Relaxed surfaces of Zn2Li2Mo2O9 (P-3c1)

Miller indices refer to the conventional cell with roughly a = 5.1 Å, c = 14.0 Å. A slab's termination, or an adsorbate's site, needn't be the most stable one. Unless it was free, the lattice is the bulk crystal's, which may come from another functional.

A (10-14) slab (16 Li, 16 Mo, 72 O and 16 Zn atoms), relaxed in r2SCAN with the first 54 atoms held:
120
Lattice="5.093 0 0 0 22.3986 0 0 0 25.4497" pbc="T T F"
O 3.26 8.877 10.769
O 1.833 20.077 10.769
O 3.313 1.19 10.932
O 1.622 5.004 10.887
O 1.78 12.39 10.932
O 3.471 16.204 10.887
Zn 2.546 3.172 11.014
Zn 2.546 14.371 11.014
Mo 2.546 10.736 11.14
Mo 2.546 21.936 11.14
Li 0 8.99 11.293
Li 0 20.189 11.293
Li 2.546 7.237 11.439
Li 2.546 18.437 11.439
Mo 0 5.491 11.593
Mo 0 16.69 11.593
Zn 0 1.856 11.718
Zn 0 13.055 11.718
O 0.925 0.024 11.845
O 4.326 3.838 11.8
O 4.168 11.223 11.845
O 0.767 15.037 11.8
O 0.714 7.35 11.963
O 4.379 18.549 11.963
O 3.666 6.377 12.725
O 1.691 10.177 12.663
O 1.427 17.576 12.725
O 3.402 21.376 12.663
O 1.691 2.576 12.787
O 3.402 13.775 12.787
O 0.714 5.403 13.486
O 4.379 16.602 13.486
O 4.168 1.53 13.605
O 4.326 8.916 13.65
O 0.925 12.73 13.605
O 0.767 20.115 13.65
Zn 0 10.897 13.732
Zn 0 22.096 13.732
Mo 0 7.262 13.857
Mo 0 18.462 13.857
Li 2.546 5.516 14.011
Li 2.546 16.715 14.011
Li 0 3.763 14.156
Li 0 14.963 14.156
Mo 2.546 2.017 14.31
Mo 2.546 13.216 14.31
Zn 2.546 9.581 14.435
Zn 2.546 20.781 14.435
O 1.78 0.363 14.518
O 3.313 11.563 14.518
O 1.622 7.749 14.562
O 3.471 18.948 14.562
O 3.26 3.876 14.681
O 1.833 15.075 14.681
O 1.26 2.627 7.275
O 3.517 20.824 7.351
O 1.735 9.676 7.534
O 4.449 15.079 7.564
Li 2.273 11.506 7.841
O 0.654 12.523 7.761
O 1.015 19.705 7.932
O 4.216 1.398 8.067
O 0.437 4.886 8.111
O 4.183 8.361 8.14
Mo 0.005 2.901 8.429
Li 2.447 1.639 8.524
Zn 5.036 6.686 8.461
Li 4.915 22.034 8.463
Li 0.014 10.345 8.612
Mo 0.257 14.03 8.567
Mo 2.493 20.428 8.654
Mo 2.598 8.889 8.844
Zn 2.232 5.157 8.908
O 1.843 7.186 8.927
O 3.165 18.452 8.895
Zn 4.992 18.649 8.937
O 3.35 3.638 9.048
O 1.811 14.883 9.062
O 1.773 22.1 9.118
O 3.339 10.801 9.223
Zn 2.511 16.702 9.162
O 3.969 21.046 9.94
O 0.875 2.441 9.981
O 1.146 9.838 10.045
O 4.297 13.662 9.983
O 0.761 17.29 10.005
O 4.201 6.137 10.198
O 0.892 17.816 15.251
O 4.332 6.663 15.444
O 3.947 14.115 15.404
O 1.123 2.906 15.51
O 0.796 10.291 15.466
O 4.218 21.512 15.468
O 1.754 13.151 16.227
O 3.32 1.852 16.332
Zn 2.582 7.251 16.288
O 3.282 9.07 16.388
O 1.743 20.315 16.402
Zn 0.101 5.303 16.512
O 3.25 16.766 16.522
Zn 2.861 18.795 16.542
O 1.928 5.5 16.554
Mo 2.495 15.064 16.606
Mo 2.6 3.524 16.796
Li 5.079 13.607 16.837
Mo 4.836 9.922 16.882
Li 2.646 22.314 16.926
Li 0.178 1.918 16.986
Zn 0.057 17.267 16.989
Mo 5.088 21.051 17.021
O 0.91 15.592 17.31
O 4.656 19.067 17.339
O 0.877 0.156 17.383
O 4.078 4.248 17.517
Li 2.82 12.447 17.609
O 4.439 11.43 17.689
O 0.644 8.873 17.885
O 3.358 14.277 17.916
O 1.576 3.129 18.099
O 3.833 21.325 18.175

A (0001) slab (4 Li, 4 Mo, 18 O and 4 Zn atoms), relaxed in r2SCAN:
30
Lattice="5.093 0 0 -2.5465 4.4107 0 0 0 28.1235" pbc="T T F"
O 3.454 0.054 8.366
O 0.867 1.392 8.366
O 3.319 2.964 8.366
Mo 0 0 9.007
Zn 0 2.94 9.256
Li 2.546 1.47 9.805
O -0.631 1.329 10.599
O 1.711 3.2 10.599
O -1.08 4.293 10.599
Li 0 2.94 11.697
Mo 0 0 11.964
O 0.732 1.435 12.891
O -1.67 3.059 12.891
O 0.938 4.327 12.891
Zn 2.546 1.47 13.777
Zn 0 2.94 14.346
O 1.609 0.084 15.232
O 4.216 1.352 15.232
O 1.814 2.976 15.232
Mo 0 0 16.159
Li 2.546 1.47 16.427
O 3.627 0.118 17.525
O 0.835 1.211 17.525
O 3.177 3.082 17.525
Li 0 2.94 18.318
Zn 2.546 1.47 18.867
Mo 0 0 19.117
O -0.772 1.447 19.757
O 1.68 3.019 19.757
O -0.908 4.356 19.757

A (10-11) slab (12 Li, 12 Mo, 54 O and 12 Zn atoms), relaxed in r2SCAN:
90
Lattice="5.093 0 0 2.5465 14.4876 0 0 0 29.1061" pbc="T T F"
O 3.607 0.037 7.198
Li 5.26 1.408 7.786
O 2.012 2.133 8.089
O 3.616 14.158 8.527
Mo 2.69 0.425 8.586
O 3.535 4.25 8.637
Zn 4.989 5.344 9.129
O 1.317 6.721 9.283
O 4.158 1.682 9.394
Mo 2.624 3.15 9.766
O 1.062 4.034 9.984
Li 4.879 8.165 9.989
O 5.907 13.75 9.969
O 3.127 8.799 10.099
Zn 0.094 0.085 10.239
O 1.815 1.569 10.545
O 4.016 6.383 10.56
Mo 2.294 7.233 10.706
O 6.722 10.901 10.736
Li 5.199 2.533 10.941
Zn 5.298 12.274 11.03
O 3.531 3.699 11.299
O 6.096 8.406 11.386
O 3.453 13.446 11.634
Zn 5.005 5.283 11.918
Mo 2.603 9.928 11.852
Li 2.577 0.534 11.968
O 1.773 5.924 12.012
O 4.165 10.837 12.004
O 4.455 1.084 12.292
O 3.223 8.243 12.499
O 0.813 3.327 12.806
O 6.094 12.971 12.791
Li 5.061 8.531 12.939
Zn 2.577 4.307 13.047
Mo 2.647 13.688 13.276
O 6.777 10.319 13.395
O 1.451 0.601 13.562
O 4.185 5.481 13.673
Mo 5.097 2.057 13.784
Zn 5.157 11.528 13.846
Li 2.565 7.058 13.893
O 3.514 2.801 14.24
O 3.37 12.395 14.299
O 5.817 7.568 14.444
O 4.369 0.205 14.663
O 4.27 9.866 14.807
O 1.579 4.973 14.866
Li 2.528 0.715 15.213
Mo 5.089 5.717 15.322
Zn 2.482 10.733 15.261
O 0.908 2.293 15.433
O 3.642 7.172 15.544
O 5.955 11.942 15.711
Mo 4.993 8.574 15.83
Zn 2.516 3.466 16.06
Li 2.578 13.73 16.167
O 4.28 4.446 16.3
O 6.638 9.29 16.315
O 4.416 14.018 16.607
O 5.731 6.69 16.814
O 3.32 1.85 17.094
Li 2.516 7.239 17.138
O 3.475 11.424 17.102
Zn 5.181 2.491 17.188
Mo 5.036 12.333 17.254
O 4.187 8.816 17.472
O 6.637 13.855 17.72
O 1.562 4.074 17.807
Zn 2.342 9.987 18.076
Li 4.987 5.241 18.165
Mo 2.799 0.54 18.4
O 6.011 11.36 18.37
O 1.077 1.391 18.546
O 3.278 6.205 18.561
Zn 4.999 7.689 18.867
O 4.513 13.462 19.007
O 4.031 3.739 19.123
O 1.732 8.511 19.137
Li 2.761 14.096 19.117
Mo 2.469 4.624 19.34
O 6.028 6.091 19.712
O 3.776 1.053 19.823
Zn 5.197 2.43 19.977
O 1.558 3.524 20.47
Mo 2.403 7.349 20.52
O 4.023 8.103 20.579
O 3.081 5.641 21.018
Li 4.926 6.365 21.321
O 1.486 7.737 21.908

A (0001) slab (12 Li, 12 Mo, 54 O and 12 Zn atoms), relaxed in r2SCAN with the first 39 atoms held:
90
Lattice="8.8213 0 0 4.4107 7.6395 0 0 0 28.8623" pbc="T T F"
O 8.873 1.622 12.38
O 5.79 1.691 12.38
O 2.98 1.78 12.38
O 4.462 4.168 12.38
O 10.2 4.238 12.38
O 7.391 4.326 12.38
O 8.873 6.715 12.38
O 5.79 6.784 12.38
O 11.802 6.873 12.38
Mo 0 0 13.235
Mo 4.411 2.546 13.235
Mo 8.821 5.093 13.235
Li 5.881 0 14.19
Li 1.47 2.546 14.19
Li 5.881 5.093 14.19
O 1.236 0.714 14.672
O 7.585 0.714 14.672
O 4.411 1.119 14.672
O 3.175 3.26 14.672
O 5.647 3.26 14.672
O 8.821 3.666 14.672
O 7.585 5.807 14.672
O 10.057 5.807 14.672
O 4.411 6.212 14.672
Li 2.94 0 15.155
Li 7.351 2.546 15.155
Li 2.94 5.093 15.155
Mo 0 0 16.11
Mo 4.411 2.546 16.11
Mo 8.821 5.093 16.11
O 8.77 1.622 16.965
O 3.032 1.691 16.965
O 5.841 1.78 16.965
O 4.359 4.168 16.965
O 7.442 4.238 16.965
O 10.252 4.326 16.965
O 8.77 6.715 16.965
O 11.853 6.784 16.965
O 5.841 6.873 16.965
Li 5.881 0 7.22
Li 5.881 5.093 7.307
O 4.332 4.044 7.81
O 7.563 4.276 7.81
O 5.747 6.959 7.81
O 5.545 1.728 7.901
O 8.963 6.484 7.901
O 11.956 7.067 7.901
Li 2.914 0.04 8.667
Li 7.399 2.549 8.667
Li 2.919 5.05 8.667
Mo 4.626 2.779 9.045
Mo 8.512 5.163 9.045
Mo 4.504 7.337 9.045
Zn 5.881 0 9.925
O 1.352 0.796 9.926
O 4.191 0.957 9.878
O 7.554 0.985 9.878
O 3.046 3.319 9.926
O 8.835 3.524 9.926
O 10.308 5.698 9.878
O 5.975 3.388 10.073
O 4.357 5.863 10.073
O 7.31 6.027 10.073
Zn 1.47 2.546 10.831
Zn 5.881 5.093 11.234
Zn 3.067 0.105 11.327
Zn 7.379 2.385 11.327
Zn 11.608 5.15 11.327
Zn 1.47 2.546 17.793
Zn 5.881 0 17.925
Zn 5.881 5.093 17.95
Zn 2.928 0.012 18.145
Zn 7.367 2.551 18.145
Zn 2.936 5.077 18.145
O 4.443 0.845 19.297
O 7.332 0.823 19.297
O 5.919 3.42 19.324
O 4.413 5.896 19.324
O 7.31 5.962 19.324
O 10.279 5.972 19.297
O 1.426 0.921 19.401
O 2.9 3.32 19.401
O 8.906 3.398 19.401
Mo 4.468 2.53 19.918
Mo 8.807 5.151 19.918
Mo 13.189 7.598 19.918
Li 1.47 2.546 20.521
O 8.744 0.019 21.604
O 4.433 2.471 21.604
O 8.876 5.15 21.604

A (0001) slab (16 Li, 16 Mo, 72 O and 16 Zn atoms), relaxed in r2SCAN:
120
Lattice="5.093 0 0 0 17.6426 0 0 0 28.1235" pbc="T T F"
Zn 0.079 2.865 8.003
Zn 0.079 11.686 8.003
O 0.964 1.244 8.118
O 1.043 4.448 8.067
O 0.964 10.066 8.118
O 1.043 13.269 8.067
O 3.352 2.884 8.252
O 3.352 11.706 8.252
O 0.861 7.269 8.419
O 0.861 16.09 8.419
O 3.519 5.656 8.54
O 3.604 8.759 8.539
O 3.519 14.477 8.54
O 3.604 17.581 8.539
Mo 2.526 4.275 9.049
Mo 2.526 13.096 9.049
Mo 0.207 8.751 9.074
Mo 0.207 17.572 9.074
Zn 2.674 7.239 9.39
Zn 2.674 16.06 9.39
Li 2.703 1.413 9.849
Li 2.703 10.234 9.849
Li 0.028 5.823 9.97
Li 0.028 14.645 9.97
O 1.848 3.177 10.471
O 1.848 11.998 10.471
O 4.543 1.23 10.644
O 1.915 5.689 10.581
O 1.541 8.694 10.555
O 4.543 10.051 10.644
O 1.915 14.51 10.581
O 1.541 17.516 10.555
O 4.056 4.287 10.695
O 4.056 13.108 10.695
O 4.356 7.517 10.752
O 4.356 16.338 10.752
Li 0.172 2.907 11.375
Li 0.172 11.728 11.375
Li 2.493 7.362 11.796
Li 2.493 16.184 11.796
Mo 4.997 0.018 12.039
Mo 2.724 4.426 12.001
Mo 4.997 8.84 12.039
Mo 2.724 13.247 12.001
O 0.991 4.285 12.791
O 0.991 13.106 12.791
O 0.788 1.412 12.903
O 3.413 3.014 12.941
O 3.344 5.852 12.926
O 0.788 10.233 12.903
O 3.413 11.836 12.941
O 3.344 14.673 12.926
O 0.934 7.513 12.95
O 3.464 8.78 12.995
O 0.934 16.334 12.95
O 3.464 17.601 12.995
Zn 0.138 5.859 13.681
Zn 0.138 14.68 13.681
Zn 2.5 1.513 13.986
Zn 2.5 10.334 13.986
Zn 0.077 2.97 14.194
Zn 0.077 11.792 14.194
Zn 2.439 7.446 14.499
Zn 2.439 16.267 14.499
O 4.257 1.469 15.239
O 4.206 4.525 15.185
O 1.643 5.792 15.23
O 4.257 10.29 15.239
O 4.206 13.346 15.185
O 1.643 14.613 15.23
O 1.789 3.071 15.277
O 4.326 7.453 15.254
O 1.789 11.893 15.277
O 4.326 16.274 15.254
O 1.586 0.198 15.389
O 1.586 9.02 15.389
Mo 2.672 4.465 16.141
Mo 2.672 13.286 16.141
Mo 4.946 0.057 16.179
Mo 4.946 8.879 16.179
Li 0.084 5.942 16.385
Li 0.084 14.764 16.385
Li 2.405 1.576 16.805
Li 2.405 10.398 16.805
O 3.314 5.788 17.428
O 3.314 14.609 17.428
O 3.614 0.196 17.486
O 3.127 3.253 17.536
O 3.614 9.018 17.486
O 3.127 12.075 17.536
O 1.036 4.61 17.625
O 0.662 7.616 17.599
O 1.036 13.431 17.625
O 0.662 16.437 17.599
O 0.729 1.306 17.709
O 0.729 10.128 17.709
Li 2.549 7.481 18.21
Li 2.549 16.302 18.21
Li 4.967 3.07 18.331
Li 4.967 11.892 18.331
Zn 4.996 6.066 18.79
Zn 4.996 14.887 18.79
Mo 0.051 0.209 19.132
Mo 2.37 4.554 19.106
Mo 0.051 9.03 19.132
Mo 2.37 13.375 19.106
O 4.066 4.545 19.641
O 4.151 7.649 19.64
O 4.066 13.367 19.641
O 4.151 16.47 19.64
O 1.716 6.036 19.761
O 1.716 14.857 19.761
O 4.317 1.599 19.928
O 4.317 10.42 19.928
O 1.534 0.036 20.113
O 1.613 3.239 20.062
O 1.534 8.857 20.113
O 1.613 12.06 20.062
Zn 2.498 1.618 20.178
Zn 2.498 10.44 20.178
